Relaxed structures from a DFT study of an adlayer of CH3O on Si-terminated tetragonal WSi2(112)

They can include metastable forms and reference structures, such as a clean host or a free molecule. Learned potentials proposed many of the starting structures, and made any amorphous part.

A slab (C8H24O8Si60W24), relaxed in rev-vdW-DF2 with the first 48 atoms held:
124
Lattice="12.8777 0 0 -3.2607 9.6582 0 0 0 25" pbc="T T F"
Si 3.079 3.092 6
Si 9.518 3.092 6
Si -0.154 6.311 6
Si 6.285 6.311 6
Si 3.051 9.531 6
Si 9.49 9.531 6
Si 5.51 2.3 6.67
Si 11.949 2.3 6.67
Si 2.276 5.519 6.67
Si 8.715 5.519 6.67
Si -0.957 8.739 6.67
Si 5.482 8.739 6.67
W 1.479 1.485 7.322
W 7.918 1.485 7.322
W 4.685 4.705 7.322
W 11.124 4.705 7.322
W 1.451 7.924 7.322
W 7.89 7.924 7.322
Si 3.887 0.671 7.973
Si 10.326 0.671 7.973
Si 0.654 3.89 7.973
Si 7.093 3.89 7.973
Si 3.86 7.109 7.973
Si 10.299 7.109 7.973
Si 3.085 3.098 8.643
Si 9.524 3.098 8.643
Si -0.148 6.317 8.643
Si 6.29 6.317 8.643
Si 3.057 9.537 8.643
Si 9.496 9.537 8.643
W 5.493 2.283 9.294
W 11.932 2.283 9.294
W 2.26 5.503 9.294
W 8.699 5.503 9.294
W -0.973 8.722 9.294
W 5.465 8.722 9.294
Si 1.462 1.468 9.946
Si 7.901 1.468 9.946
Si 4.668 4.688 9.946
Si 11.107 4.688 9.946
Si 1.435 7.907 9.946
Si 7.874 7.907 9.946
Si 3.893 0.676 10.616
Si 10.332 0.676 10.616
Si 0.66 3.896 10.616
Si 7.099 3.896 10.616
Si 3.866 7.115 10.616
Si 10.304 7.115 10.616
W 3.075 3.087 11.251
W 9.514 3.096 11.263
W -0.139 6.329 11.309
W 6.277 6.315 11.257
W 3.059 9.522 11.266
W 9.485 9.534 11.252
Si 5.506 2.312 11.874
Si 11.93 2.294 11.877
Si 8.714 5.521 11.88
Si -0.952 8.723 11.893
Si 5.472 8.723 11.884
Si 2.271 5.508 12.019
Si 1.483 7.936 12.645
Si 1.443 1.476 12.737
Si 11.055 4.644 12.704
Si 7.887 1.462 12.766
Si 4.666 4.676 12.763
Si 7.858 7.897 12.758
W 3.901 0.69 13.148
W 10.328 0.688 13.14
W 7.126 3.903 13.142
W 0.654 3.901 13.159
W 3.92 7.133 13.211
W 10.316 7.142 13.162
Si 3.112 3.035 13.841
Si 6.28 6.263 13.833
Si 2.988 9.484 13.85
Si 9.376 9.529 13.834
Si 9.47 3.056 13.883
Si -0.391 6.167 13.939
Si 5.66 2.295 14.49
Si 11.974 2.374 14.498
Si 8.729 5.666 14.513
Si 5.482 8.895 14.489
Si -1.173 9.128 14.475
Si 1.767 4.992 15.093
O 3.166 6.067 15.139
O 0.645 6.355 15.447
H 4.823 5.041 15.922
H 1.22 8.256 16.101
O -1.272 9.313 16.137
O 11.886 2.223 16.166
O 5.692 2.303 16.162
O 8.745 5.658 16.182
C 4.127 5.847 16.209
O 5.375 8.838 16.16
H 1.87 2.316 16.314
H 4.663 6.788 16.375
H 10.272 0.447 16.546
C 0.863 7.311 16.526
H 7.535 3.983 16.587
O 1.724 4.386 16.639
H 10.1 7.924 16.623
H 4.274 0.86 16.725
H -0.899 4.232 16.776
H 0.079 -0.001 16.897
H 6 0.385 16.92
H 10.361 3.461 16.873
C -2.38 8.902 16.945
C 5.28 1.22 16.997
C 11.445 3.293 17.002
C 7.832 4.952 17.022
C 6.4 9.327 17.032
C 2.121 3.087 17.062
H 3.593 5.553 17.122
H -0.083 7.457 17.053
H 6.922 5.555 17.184
H 1.611 6.872 17.195
H 3.206 3.06 17.256
H 7.06 8.495 17.334
H 9.177 0.089 17.926
H 5.269 1.583 18.036
H 1.58 2.853 17.991
H 11.645 3.011 18.046
H 8.323 4.784 17.992
H -2.027 8.825 17.986

A slab (C8H24O8Si60W24), relaxed in rev-vdW-DF2 with the first 48 atoms held:
124
Lattice="12.8777 0 0 -3.2607 9.6582 0 0 0 25" pbc="T T F"
Si 3.079 3.092 6
Si 9.518 3.092 6
Si -0.154 6.311 6
Si 6.285 6.311 6
Si 3.051 9.531 6
Si 9.49 9.531 6
Si 5.51 2.3 6.67
Si 11.949 2.3 6.67
Si 2.276 5.519 6.67
Si 8.715 5.519 6.67
Si -0.957 8.739 6.67
Si 5.482 8.739 6.67
W 1.479 1.485 7.322
W 7.918 1.485 7.322
W 4.685 4.705 7.322
W 11.124 4.705 7.322
W 1.451 7.924 7.322
W 7.89 7.924 7.322
Si 3.887 0.671 7.973
Si 10.326 0.671 7.973
Si 0.654 3.89 7.973
Si 7.093 3.89 7.973
Si 3.86 7.109 7.973
Si 10.299 7.109 7.973
Si 3.085 3.098 8.643
Si 9.524 3.098 8.643
Si -0.148 6.317 8.643
Si 6.29 6.317 8.643
Si 3.057 9.537 8.643
Si 9.496 9.537 8.643
W 5.493 2.283 9.294
W 11.932 2.283 9.294
W 2.26 5.503 9.294
W 8.699 5.503 9.294
W -0.973 8.722 9.294
W 5.465 8.722 9.294
Si 1.462 1.468 9.946
Si 7.901 1.468 9.946
Si 4.668 4.688 9.946
Si 11.107 4.688 9.946
Si 1.435 7.907 9.946
Si 7.874 7.907 9.946
Si 3.893 0.676 10.616
Si 10.332 0.676 10.616
Si 0.66 3.896 10.616
Si 7.099 3.896 10.616
Si 3.866 7.115 10.616
Si 10.304 7.115 10.616
W -0.162 6.309 11.245
W 3.098 3.104 11.299
W 9.515 3.096 11.259
W 6.279 6.32 11.267
W 3.06 9.521 11.268
W 9.489 9.532 11.262
Si 5.495 2.305 11.891
Si 11.935 2.296 11.878
Si 8.716 5.522 11.873
Si -0.95 8.731 11.881
Si 5.48 8.72 11.885
Si 2.261 5.52 11.997
Si 1.41 1.427 12.702
Si 7.898 1.454 12.741
Si 4.703 4.718 12.657
Si 11.084 4.682 12.802
Si 1.428 7.893 12.755
Si 7.86 7.904 12.786
W 10.342 0.698 13.143
W 7.121 3.905 13.149
W 10.304 7.131 13.143
W 3.907 0.696 13.153
W 0.656 3.906 13.151
W 3.892 7.137 13.201
Si -0.209 6.347 13.828
Si 2.915 2.849 13.923
Si 9.472 3.051 13.863
Si 6.254 6.258 13.859
Si 3.025 9.47 13.853
Si 9.435 9.495 13.873
Si 5.816 2.159 14.492
Si 11.967 2.423 14.5
Si 8.779 5.582 14.482
Si -0.933 8.85 14.51
Si 5.533 8.869 14.481
Si 1.738 4.91 15.133
O 2.945 6.176 15.096
O 3.002 3.613 15.596
O 5.869 2.16 16.164
O 11.992 2.434 16.168
O 8.809 5.541 16.155
O 5.544 8.847 16.166
O -0.976 8.896 16.183
H -0.954 5.144 16.294
H 4.615 5.741 16.277
C 3.691 6.34 16.334
H 3.938 7.4 16.446
H 7.608 8.554 16.431
H 10.164 1.453 16.505
H 3.221 1.743 16.487
H 5.023 0.285 16.613
H -2.527 7.549 16.649
H 8.329 3.589 16.748
H 6.96 4.72 16.72
O 1.111 5.025 16.658
C 2.875 2.745 16.766
C 8.038 4.635 16.944
H 6.565 7.184 16.908
C 6.639 8.285 16.888
H -2.881 9.286 16.927
C 5.773 1.002 16.996
C -0.195 5.443 17.037
C -2.096 8.51 16.98
H 6.752 0.499 17.057
C 10.992 1.938 17.051
H 1.819 2.711 17.066
H 3.076 6.004 17.179
H -0.219 6.537 17.161
H 10.589 2.777 17.643
H 3.5 3.167 17.563
H 11.446 1.205 17.737
H 6.604 8.668 17.919
H 5.469 1.329 18.002
H 8.217 4.875 18.003
H -0.44 4.957 17.994
H -1.755 8.42 18.022

A slab (C8H24O8Si60W24), relaxed in rev-vdW-DF2 with the first 48 atoms held:
124
Lattice="12.8777 0 0 -3.2607 9.6582 0 0 0 25" pbc="T T F"
Si 3.079 3.092 6
Si 9.518 3.092 6
Si -0.154 6.311 6
Si 6.285 6.311 6
Si 3.051 9.531 6
Si 9.49 9.531 6
Si 5.51 2.3 6.67
Si 11.949 2.3 6.67
Si 2.276 5.519 6.67
Si 8.715 5.519 6.67
Si -0.957 8.739 6.67
Si 5.482 8.739 6.67
W 1.479 1.485 7.322
W 7.918 1.485 7.322
W 4.685 4.705 7.322
W 11.124 4.705 7.322
W 1.451 7.924 7.322
W 7.89 7.924 7.322
Si 3.887 0.671 7.973
Si 10.326 0.671 7.973
Si 0.654 3.89 7.973
Si 7.093 3.89 7.973
Si 3.86 7.109 7.973
Si 10.299 7.109 7.973
Si 3.085 3.098 8.643
Si 9.524 3.098 8.643
Si -0.148 6.317 8.643
Si 6.29 6.317 8.643
Si 3.057 9.537 8.643
Si 9.496 9.537 8.643
W 5.493 2.283 9.294
W 11.932 2.283 9.294
W 2.26 5.503 9.294
W 8.699 5.503 9.294
W -0.973 8.722 9.294
W 5.465 8.722 9.294
Si 1.462 1.468 9.946
Si 7.901 1.468 9.946
Si 4.668 4.688 9.946
Si 11.107 4.688 9.946
Si 1.435 7.907 9.946
Si 7.874 7.907 9.946
Si 3.893 0.676 10.616
Si 10.332 0.676 10.616
Si 0.66 3.896 10.616
Si 7.099 3.896 10.616
Si 3.866 7.115 10.616
Si 10.304 7.115 10.616
W 3.079 3.09 11.26
W 9.517 3.09 11.26
W -0.16 6.307 11.252
W 6.278 6.308 11.252
W 3.047 9.534 11.272
W 9.486 9.534 11.273
Si 5.508 2.292 11.888
Si 11.947 2.292 11.887
Si 2.261 5.525 11.869
Si 8.699 5.525 11.869
Si -0.958 8.737 11.98
Si 5.481 8.738 11.98
Si 1.48 1.478 12.727
Si 7.919 1.478 12.727
Si 4.646 4.691 12.756
Si 11.086 4.69 12.757
Si 1.426 7.919 12.767
Si 7.865 7.92 12.768
W 0.66 3.929 13.141
W 7.098 3.929 13.141
W 3.877 7.104 13.14
W 10.316 7.103 13.14
W 3.927 0.714 13.191
W 10.366 0.714 13.191
Si 2.984 3.092 13.842
Si 9.422 3.092 13.843
Si -0.174 6.306 13.843
Si 6.265 6.307 13.843
Si 3.026 9.624 13.836
Si 9.465 9.624 13.836
Si 5.392 2.618 14.498
Si 11.831 2.618 14.498
Si 2.257 5.677 14.48
Si 8.694 5.677 14.48
Si -1.631 8.482 14.969
Si 4.81 8.482 14.97
O -0.193 9.473 15.096
O 6.247 9.475 15.095
H 1.176 8.189 16.058
H 7.612 8.188 16.058
H 4.73 0.292 16.245
H 11.177 0.288 16.239
O 5.383 2.616 16.173
O 11.825 2.613 16.173
O 2.203 5.632 16.152
O 8.639 5.632 16.152
C 0.7 9.172 16.213
C 7.143 9.174 16.211
H 3.343 2.317 16.591
H 9.788 2.309 16.598
O -1.978 8.321 16.58
O 4.463 8.32 16.581
H 1.321 3.797 16.663
H 7.766 3.793 16.664
H 0.231 5.201 16.697
H 6.668 5.191 16.692
H -1.893 6.237 16.766
H 4.553 6.236 16.765
C 1.263 4.871 16.906
C 7.701 4.867 16.905
C 4.251 2.781 17.021
C 10.694 2.781 17.022
H 0.116 9.177 17.141
H 6.56 9.184 17.141
H 4.048 3.853 17.18
H 10.486 3.853 17.173
C -1.876 7.149 17.381
C 4.57 7.148 17.381
H 4.468 2.303 17.988
H 10.914 2.311 17.993
H 1.485 5.023 17.974
H 7.918 5.023 17.973
H -0.942 7.181 17.969
H 5.506 7.182 17.967
H 3.713 7.114 18.068
H 10.143 7.117 18.066

A slab (C9H27O9Si60W24), relaxed in rev-vdW-DF2 with the first 48 atoms held:
129
Lattice="12.8777 0 0 -3.2607 9.6582 0 0 0 25" pbc="T T F"
Si 3.079 3.092 6
Si 9.518 3.092 6
Si -0.154 6.311 6
Si 6.285 6.311 6
Si 3.051 9.531 6
Si 9.49 9.531 6
Si 5.51 2.3 6.67
Si 11.949 2.3 6.67
Si 2.276 5.519 6.67
Si 8.715 5.519 6.67
Si -0.957 8.739 6.67
Si 5.482 8.739 6.67
W 1.479 1.485 7.322
W 7.918 1.485 7.322
W 4.685 4.705 7.322
W 11.124 4.705 7.322
W 1.451 7.924 7.322
W 7.89 7.924 7.322
Si 3.887 0.671 7.973
Si 10.326 0.671 7.973
Si 0.654 3.89 7.973
Si 7.093 3.89 7.973
Si 3.86 7.109 7.973
Si 10.299 7.109 7.973
Si 3.085 3.098 8.643
Si 9.524 3.098 8.643
Si -0.148 6.317 8.643
Si 6.29 6.317 8.643
Si 3.057 9.537 8.643
Si 9.496 9.537 8.643
W 5.493 2.283 9.294
W 11.932 2.283 9.294
W 2.26 5.503 9.294
W 8.699 5.503 9.294
W -0.973 8.722 9.294
W 5.465 8.722 9.294
Si 1.462 1.468 9.946
Si 7.901 1.468 9.946
Si 4.668 4.688 9.946
Si 11.107 4.688 9.946
Si 1.435 7.907 9.946
Si 7.874 7.907 9.946
Si 3.893 0.676 10.616
Si 10.332 0.676 10.616
Si 0.66 3.896 10.616
Si 7.099 3.896 10.616
Si 3.866 7.115 10.616
Si 10.304 7.115 10.616
W 6.278 6.302 11.249
W 3.072 3.088 11.255
W 9.521 3.083 11.266
W -0.163 6.31 11.257
W 9.484 9.53 11.268
W 3.057 9.551 11.3
Si 5.497 2.283 11.905
Si 11.947 2.286 11.891
Si 2.265 5.518 11.876
Si 8.696 5.517 11.872
Si -0.973 8.743 11.982
Si 5.484 8.729 12.004
Si 7.945 1.501 12.632
Si 1.478 1.477 12.72
Si 4.635 4.694 12.742
Si 11.085 4.688 12.737
Si 1.374 7.882 12.72
Si 7.874 7.907 12.74
W 0.648 3.931 13.148
W 7.101 3.908 13.145
W 10.311 7.098 13.148
W 3.933 0.717 13.207
W 10.371 0.69 13.195
W 3.879 7.125 13.154
Si 2.942 3.114 13.831
Si 9.432 3.06 13.845
Si 6.306 6.264 13.825
Si 9.47 9.62 13.823
Si -0.191 6.3 13.86
Si 2.888 9.412 13.882
Si 11.827 2.592 14.491
Si 5.263 2.762 14.484
Si 8.759 5.593 14.492
Si 2.206 5.777 14.505
Si -1.652 8.466 14.982
Si 4.968 8.223 15.094
O 6.387 9.268 15.109
O -0.232 9.483 15.113
O 3.887 9.618 15.431
H 8.09 8.355 15.932
H 8.309 1.576 16.065
H 1.231 8.307 16.062
O 11.77 2.478 16.173
O 5.153 2.941 16.166
O 8.755 5.547 16.16
O 2.206 5.813 16.179
C 7.333 9.11 16.201
C 0.655 9.231 16.238
H 4.602 0.42 16.313
H 5.133 5.587 16.305
H 11.057 0.427 16.375
C 7.489 0.952 16.444
H 3.184 2.277 16.481
H 0.963 2.635 16.456
H 0.274 5.064 16.52
O 4.927 7.645 16.647
O -2.014 8.378 16.598
H 6.61 1.566 16.651
H 7.386 4.033 16.65
C 0.069 2.201 16.935
H 9.123 3.65 16.933
H -1.889 6.313 16.949
H 0.221 1.111 17.03
C 3.968 2.898 16.954
C 8.357 4.445 16.971
H 3.572 3.916 17.087
C 1.144 5.481 17.059
C 5.297 6.348 17.087
H 6.797 8.784 17.102
H 0.059 9.147 17.155
H 7.802 0.392 17.335
H 6.361 6.331 17.377
C -2.055 7.262 17.48
H 0.829 6.386 17.602
H 1.494 4.737 17.793
H 4.214 2.465 17.938
H -0.057 2.639 17.937
H 8.274 4.803 18.01
H 4.675 6.09 17.957
H 9.833 7.218 17.957
H -1.283 7.394 18.258

A slab (C9H27O9Si60W24), relaxed in rev-vdW-DF2 with the first 48 atoms held:
129
Lattice="12.8777 0 0 -3.2607 9.6582 0 0 0 25" pbc="T T F"
Si 3.079 3.092 6
Si 9.518 3.092 6
Si -0.154 6.311 6
Si 6.285 6.311 6
Si 3.051 9.531 6
Si 9.49 9.531 6
Si 5.51 2.3 6.67
Si 11.949 2.3 6.67
Si 2.276 5.519 6.67
Si 8.715 5.519 6.67
Si -0.957 8.739 6.67
Si 5.482 8.739 6.67
W 1.479 1.485 7.322
W 7.918 1.485 7.322
W 4.685 4.705 7.322
W 11.124 4.705 7.322
W 1.451 7.924 7.322
W 7.89 7.924 7.322
Si 3.887 0.671 7.973
Si 10.326 0.671 7.973
Si 0.654 3.89 7.973
Si 7.093 3.89 7.973
Si 3.86 7.109 7.973
Si 10.299 7.109 7.973
Si 3.085 3.098 8.643
Si 9.524 3.098 8.643
Si -0.148 6.317 8.643
Si 6.29 6.317 8.643
Si 3.057 9.537 8.643
Si 9.496 9.537 8.643
W 5.493 2.283 9.294
W 11.932 2.283 9.294
W 2.26 5.503 9.294
W 8.699 5.503 9.294
W -0.973 8.722 9.294
W 5.465 8.722 9.294
Si 1.462 1.468 9.946
Si 7.901 1.468 9.946
Si 4.668 4.688 9.946
Si 11.107 4.688 9.946
Si 1.435 7.907 9.946
Si 7.874 7.907 9.946
Si 3.893 0.676 10.616
Si 10.332 0.676 10.616
Si 0.66 3.896 10.616
Si 7.099 3.896 10.616
Si 3.866 7.115 10.616
Si 10.304 7.115 10.616
W 3.073 3.09 11.254
W 9.521 3.083 11.266
W -0.163 6.309 11.253
W 6.276 6.303 11.255
W 3.059 9.55 11.301
W 9.484 9.53 11.265
Si 5.497 2.283 11.905
Si 11.944 2.288 11.883
Si 2.266 5.524 11.874
Si 8.696 5.517 11.871
Si -0.973 8.74 11.98
Si 5.485 8.729 12.012
Si 7.95 1.504 12.628
Si 1.479 1.476 12.712
Si 4.637 4.696 12.742
Si 1.371 7.878 12.719
Si 7.87 7.904 12.748
Si 11.086 4.68 12.751
W 0.652 3.929 13.134
W 7.1 3.907 13.149
W 10.311 7.093 13.144
W 3.929 0.717 13.204
W 10.378 0.695 13.201
W 3.878 7.128 13.171
Si 2.943 3.112 13.828
Si 9.441 3.058 13.849
Si 6.305 6.269 13.839
Si 9.477 9.613 13.812
Si -0.19 6.295 13.856
Si 2.877 9.412 13.875
Si 11.897 2.549 14.489
Si 5.26 2.753 14.486
Si 8.765 5.587 14.488
Si 2.22 5.729 14.499
Si -1.659 8.466 14.98
Si 4.981 8.256 15.1
O 6.41 9.297 15.148
O -0.236 9.472 15.105
O 7.165 0.018 15.379
H 7.676 1.962 15.94
H 7.97 8.098 15.904
H 1.165 8.251 16.098
H 11.351 0.201 16.232
O 12.002 2.494 16.16
O 5.151 2.916 16.163
O 8.757 5.564 16.16
O 2.133 5.699 16.172
C 7.406 9.007 16.169
C 0.637 9.211 16.238
H 4.623 0.369 16.284
C 7.404 1.011 16.414
H 3.147 2.335 16.445
H 4.989 5.673 16.427
H 6.987 4.495 16.535
H 0.123 5.335 16.622
O -2.032 8.356 16.591
H 10.007 2.248 16.735
H 1.185 3.914 16.738
O 4.944 7.751 16.677
C 1.135 5.001 16.912
H -1.95 6.288 16.904
H 8.217 0.63 17.041
H 6.494 1.136 17.007
C 3.982 2.837 16.971
C 7.961 4.727 16.991
C 10.957 2.677 17.1
H 6.903 8.851 17.133
H 3.658 3.849 17.25
H 8.484 3.778 17.192
C 4.942 6.442 17.216
H 0.037 9.19 17.157
H 10.802 3.752 17.297
C -1.941 7.235 17.462
H 4.016 6.29 17.789
H 4.215 2.264 17.885
H 7.806 5.247 17.95
H 5.812 6.328 17.882
H 11.235 2.174 18.039
H 1.293 5.218 17.98
H 10.066 7.244 18.134
H -1.019 7.305 18.065

A slab (C9H27O9Si60W24), relaxed in rev-vdW-DF2 with the first 48 atoms held:
129
Lattice="12.8777 0 0 -3.2607 9.6582 0 0 0 25" pbc="T T F"
Si 3.079 3.092 6
Si 9.518 3.092 6
Si -0.154 6.311 6
Si 6.285 6.311 6
Si 3.051 9.531 6
Si 9.49 9.531 6
Si 5.51 2.3 6.67
Si 11.949 2.3 6.67
Si 2.276 5.519 6.67
Si 8.715 5.519 6.67
Si -0.957 8.739 6.67
Si 5.482 8.739 6.67
W 1.479 1.485 7.322
W 7.918 1.485 7.322
W 4.685 4.705 7.322
W 11.124 4.705 7.322
W 1.451 7.924 7.322
W 7.89 7.924 7.322
Si 3.887 0.671 7.973
Si 10.326 0.671 7.973
Si 0.654 3.89 7.973
Si 7.093 3.89 7.973
Si 3.86 7.109 7.973
Si 10.299 7.109 7.973
Si 3.085 3.098 8.643
Si 9.524 3.098 8.643
Si -0.148 6.317 8.643
Si 6.29 6.317 8.643
Si 3.057 9.537 8.643
Si 9.496 9.537 8.643
W 5.493 2.283 9.294
W 11.932 2.283 9.294
W 2.26 5.503 9.294
W 8.699 5.503 9.294
W -0.973 8.722 9.294
W 5.465 8.722 9.294
Si 1.462 1.468 9.946
Si 7.901 1.468 9.946
Si 4.668 4.688 9.946
Si 11.107 4.688 9.946
Si 1.435 7.907 9.946
Si 7.874 7.907 9.946
Si 3.893 0.676 10.616
Si 10.332 0.676 10.616
Si 0.66 3.896 10.616
Si 7.099 3.896 10.616
Si 3.866 7.115 10.616
Si 10.304 7.115 10.616
W 3.073 3.089 11.254
W 9.522 3.083 11.268
W -0.162 6.309 11.251
W 6.276 6.301 11.256
W 9.484 9.531 11.268
W 3.059 9.551 11.3
Si 5.496 2.284 11.908
Si 11.942 2.29 11.881
Si 2.265 5.522 11.873
Si 8.694 5.515 11.875
Si -0.97 8.74 11.979
Si 5.484 8.727 12.009
Si 7.951 1.506 12.629
Si 1.481 1.473 12.715
Si 4.638 4.695 12.743
Si 1.374 7.88 12.716
Si 7.87 7.903 12.747
Si 11.086 4.68 12.751
W 0.65 3.928 13.135
W 10.313 7.095 13.139
W 3.93 0.716 13.209
W 10.376 0.691 13.198
W 7.099 3.907 13.154
W 3.876 7.126 13.165
Si 2.941 3.112 13.826
Si -0.19 6.292 13.849
Si 6.309 6.267 13.841
Si 9.48 9.607 13.817
Si 9.445 3.057 13.855
Si 2.886 9.422 13.872
Si 11.914 2.509 14.483
Si 5.254 2.754 14.492
Si 8.785 5.595 14.503
Si 2.214 5.739 14.498
Si -1.653 8.437 14.983
Si 4.967 8.244 15.096
O 6.393 9.283 15.126
O -0.218 9.432 15.134
O 7.162 0.01 15.388
H 1.371 8.248 15.843
H 8.017 8.216 15.936
H 8.238 1.694 15.985
O 12.041 2.4 16.159
O 5.103 2.929 16.171
O 8.797 5.569 16.173
O 2.131 5.741 16.171
C 0.716 9.064 16.188
C 7.36 9.067 16.188
H 11.211 0.324 16.294
H 4.576 0.29 16.427
C 7.484 1.009 16.397
H 3.126 2.241 16.41
H 5.012 5.652 16.397
H 7.031 4.492 16.552
O -2.062 8.199 16.571
H 6.579 1.565 16.655
H 0.93 4.098 16.672
H 0.121 5.693 16.749
O 4.915 7.727 16.668
H 10.874 4.025 16.795
C 3.911 2.812 16.943
C 1.074 5.161 16.93
H 0.719 0.541 17.036
C 8.021 4.697 16.989
C 11.171 3.009 17.105
H 8.54 3.735 17.125
H 0.165 8.727 17.075
H 6.829 8.846 17.124
H 10.262 2.396 17.244
H 3.518 3.814 17.17
C 4.989 6.414 17.194
H 7.875 0.463 17.264
C -2.336 9.23 17.521
H 4.104 6.231 17.82
H 5.9 6.321 17.806
H 4.148 2.29 17.885
H 7.901 5.172 17.975
H 1.334 5.255 17.996
H 11.699 3.069 18.07
H 9.659 8.929 18.106
H -1.487 9.351 18.215

A slab (C9H27O9Si60W24), relaxed in rev-vdW-DF2 with the first 48 atoms held:
129
Lattice="12.8777 0 0 -3.2607 9.6582 0 0 0 25" pbc="T T F"
Si 3.079 3.092 6
Si 9.518 3.092 6
Si -0.154 6.311 6
Si 6.285 6.311 6
Si 3.051 9.531 6
Si 9.49 9.531 6
Si 5.51 2.3 6.67
Si 11.949 2.3 6.67
Si 2.276 5.519 6.67
Si 8.715 5.519 6.67
Si -0.957 8.739 6.67
Si 5.482 8.739 6.67
W 1.479 1.485 7.322
W 7.918 1.485 7.322
W 4.685 4.705 7.322
W 11.124 4.705 7.322
W 1.451 7.924 7.322
W 7.89 7.924 7.322
Si 3.887 0.671 7.973
Si 10.326 0.671 7.973
Si 0.654 3.89 7.973
Si 7.093 3.89 7.973
Si 3.86 7.109 7.973
Si 10.299 7.109 7.973
Si 3.085 3.098 8.643
Si 9.524 3.098 8.643
Si -0.148 6.317 8.643
Si 6.29 6.317 8.643
Si 3.057 9.537 8.643
Si 9.496 9.537 8.643
W 5.493 2.283 9.294
W 11.932 2.283 9.294
W 2.26 5.503 9.294
W 8.699 5.503 9.294
W -0.973 8.722 9.294
W 5.465 8.722 9.294
Si 1.462 1.468 9.946
Si 7.901 1.468 9.946
Si 4.668 4.688 9.946
Si 11.107 4.688 9.946
Si 1.435 7.907 9.946
Si 7.874 7.907 9.946
Si 3.893 0.676 10.616
Si 10.332 0.676 10.616
Si 0.66 3.896 10.616
Si 7.099 3.896 10.616
Si 3.866 7.115 10.616
Si 10.304 7.115 10.616
W 3.07 3.083 11.252
W 9.511 3.091 11.264
W -0.147 6.329 11.304
W 6.278 6.311 11.268
W 3.054 9.52 11.26
W 9.485 9.528 11.254
Si 5.491 2.297 11.869
Si 11.93 2.31 11.874
Si -0.966 8.719 11.905
Si 5.48 8.723 11.886
Si 2.279 5.506 12.009
Si 8.704 5.52 11.98
Si 1.48 7.937 12.633
Si 1.435 1.475 12.729
Si 7.883 1.47 12.745
Si 4.671 4.689 12.741
Si 11.046 4.656 12.734
Si 7.884 7.912 12.718
W 3.895 0.689 13.144
W 10.323 0.707 13.141
W 7.103 3.876 13.134
W 0.672 3.901 13.168
W 3.911 7.134 13.201
W 10.344 7.161 13.207
Si 3.112 3.046 13.829
Si 6.273 6.388 13.83
Si 2.965 9.499 13.834
Si 9.365 9.542 13.818
Si 9.509 3.073 13.887
Si -0.318 6.182 13.889
Si 5.576 2.36 14.487
Si 11.997 2.369 14.51
Si 5.377 9.021 14.486
Si -1.186 9.199 14.49
Si 8.044 5.211 14.968
Si 1.793 5.009 15.089
O 3.201 6.068 15.119
O 9.419 6.289 15.101
O 0.691 6.383 15.45
H 4.873 5.102 15.951
H 10.898 5.143 16.029
H 1.849 8.008 16.073
O 11.925 2.054 16.156
O 5.587 2.315 16.157
C 4.155 5.899 16.206
C 10.314 6.057 16.217
O 5.264 8.964 16.161
O -1.291 9.401 16.166
H -1.886 6.911 16.284
H 4.671 6.854 16.349
H 1.977 2.345 16.377
C 1.032 7.382 16.456
H 9.576 8.865 16.488
H 10.344 0.281 16.567
O 1.762 4.414 16.647
O 7.71 5.039 16.583
H 4.242 0.782 16.653
H 0.152 7.996 16.66
H 8.043 2.976 16.796
H 5.987 0.417 16.913
C 5.212 1.203 16.966
C 6.378 9.223 17.021
C -2.421 9.264 17.024
C 2.274 3.155 17.066
H 3.374 3.179 17.128
H -0.516 3.859 17.13
H 3.615 5.628 17.122
H 9.73 5.961 17.142
C 11.744 2.952 17.239
H 6.912 8.28 17.237
H 10.681 3.232 17.329
H 0.573 0.591 17.429
C 7.835 3.877 17.396
H 1.351 6.83 17.35
H 6.894 3.717 17.939
H -2.166 8.582 17.853
H 5.135 1.553 18.008
H 5.991 9.638 17.964
H 1.862 2.938 18.064
H 8.652 4.033 18.123
H 12.042 2.433 18.165
